Relaxed point defects in Cd2STe (Pmc21)

Each is one defect in a periodic cell, named by the atoms that it adds and removes. Nearby atoms may have rearranged, and its site needn't be the most stable one. Unless it was free, the lattice is the bulk crystal's, which may come from another functional.

One Cd vacancy (Cd31S16Te16), relaxed in r2SCAN+rVV10:
63
Lattice="-8.7598 7.5354 7.15 -17.5197 15.0708 0 0 -15.0708 -14.3001" pbc="T T T"
S -17.52 1.194 -11.792
S -8.76 -6.389 -11.721
Cd -10.806 -5.14 -10.86
Cd -19.536 2.355 -10.924
Cd -4.393 -8.62 -10.617
Cd -13.175 -1.093 -10.556
S -8.76 -1.084 -8.101
Te -19.736 2.445 -8.101
Te -15.303 2.445 -8.101
S -21.953 6.256 -8.07
S -17.52 6.321 -8.07
Te -10.177 -5.119 -8.041
Te -7.343 -5.119 -8.041
S -13.077 -1.28 -8.022
Cd -10.824 -2.395 -7.386
Cd -6.696 -2.395 -7.386
Cd -19.708 5.151 -7.339
Cd -15.332 5.151 -7.339
Cd -17.52 1.074 -7.099
Cd -13.148 1.055 -6.956
Cd -4.273 -6.672 -6.844
Te -10.966 -2.458 -4.546
Te -6.553 -2.458 -4.546
Te -19.722 5.101 -4.511
Te -15.317 5.101 -4.511
S -17.52 8.817 -4.534
S -13.233 1.275 -4.41
S -8.76 1.253 -4.432
S -21.955 8.797 -4.411
Cd -10.987 2.373 -3.777
Cd -24.263 9.89 -3.774
Cd -15.473 2.395 -3.71
Cd -19.713 9.901 -3.717
Cd -8.76 -1.115 -3.477
Cd -4.367 -1.084 -3.467
Cd -17.52 6.495 -3.493
Cd -13.105 6.442 -3.406
Te -11.09 2.447 -0.933
Te -6.43 2.447 -0.933
S -13.203 6.256 -0.872
S -8.76 6.255 -0.93
Te -19.749 10.016 -0.9
Te -15.291 10.016 -0.9
S -21.846 13.792 -0.92
S -17.52 14.011 -0.897
Cd -10.965 5.183 -0.169
Cd -6.554 5.183 -0.169
Cd -19.55 12.754 -0.192
Cd -15.489 12.754 -0.192
Cd -8.76 1.144 0.066
Cd -13.131 8.59 0.194
Cd -17.52 8.732 0.173
Cd -4.487 0.863 0.306
Te -10.944 5.059 2.634
Te -6.576 5.059 2.634
Te -19.697 12.609 2.64
Te -15.342 12.609 2.64
S -13.046 8.81 2.74
S -21.844 16.333 2.739
Cd -15.292 9.908 3.373
Cd -24.086 17.437 3.433
Cd -17.52 14.069 3.676
Cd -8.76 6.397 3.778
